Relaxed point defects in AlVO4 (C2/m)

Each is one defect in a periodic cell, named by the atoms that it adds and removes. Nearby atoms may have rearranged, and its site needn't be the most stable one. Unless it was free, the lattice is the bulk crystal's, which may come from another functional.

One interstitial Li atom (Al12LiO48V12, net moment 1 μB), relaxed in r2SCAN with the lattice free:
73
Lattice="7.7392 5.4349 -6.0975 -3.8245 -10.8705 12.1451 -7.7386 -16.3068 6.0966" pbc="T T T"
V 5.969 1.858 -4.538
O 5.592 3.692 -4.23
O 3.728 -0.007 -2.168
O 5.866 1.828 -2.114
Al 4.038 -1.822 -1.944
O 4.197 -1.819 -0.068
O 1.635 -7.266 0.045
O 1.6 -3.611 0.053
V -1.673 -10.887 1.594
V -1.719 -7.312 1.569
V 4.139 -1.818 1.571
O 3.677 -3.637 1.82
O -2.15 -9.076 1.853
Al 1.812 -7.282 1.923
O -2.049 -5.505 1.873
Al 1.764 -3.594 1.939
O -0.054 -10.862 2.109
O -0.057 -7.287 2.075
O 2.017 -5.444 2.125
O -0.037 -3.616 2.218
Li -0.107 -5.434 2.304
O -4.026 -12.685 3.943
O 1.814 -7.256 3.912
O 1.834 -3.624 3.933
O -1.851 -10.858 3.994
O -4.036 -9.057 3.952
O -1.847 -7.284 3.992
Al -3.707 -10.865 4.148
Al 2.127 -5.438 4.144
Al -3.712 -14.499 4.154
O 0.226 -9.064 4.232
O 0.203 -5.463 4.19
V -0.227 -10.869 4.483
V -0.23 -7.286 4.503
O -3.558 -14.496 6.024
O -3.549 -10.87 6.028
O 2.296 -5.437 5.996
O -6.128 -16.309 6.135
O -0.249 -10.867 6.127
O -0.285 -7.25 6.138
V -3.593 -14.501 7.664
V -3.584 -10.868 7.668
O -4.032 -16.31 7.906
O -4.042 -12.675 7.916
Al -5.949 -16.307 8.02
Al -0.092 -10.882 7.995
Al -0.134 -7.231 8.01
O -1.973 -14.488 8.147
O -1.962 -10.87 8.144
O -5.615 -18.108 8.23
O -5.619 -14.507 8.225
O 0.193 -12.697 8.19
O 0.2 -9.062 8.19
O -3.758 -18.116 10.049
O -5.918 -16.307 10.015
O -3.748 -14.496 10.022
O -3.764 -10.879 10.011
Al -5.606 -18.119 10.22
Al -5.597 -14.499 10.23
O -7.517 -18.096 10.329
O -1.701 -16.308 10.316
O -1.694 -12.678 10.299
V -7.977 -19.89 10.521
V -2.149 -10.876 10.546
V -2.139 -14.494 10.561
O -5.466 -18.153 12.081
O -5.444 -14.475 12.07
O -7.995 -19.938 12.176
Al -7.878 -19.942 14.059
O -9.721 -23.568 14.277
O -7.58 -21.731 14.313
O -9.435 -25.376 16.389
V -9.88 -23.555 16.648
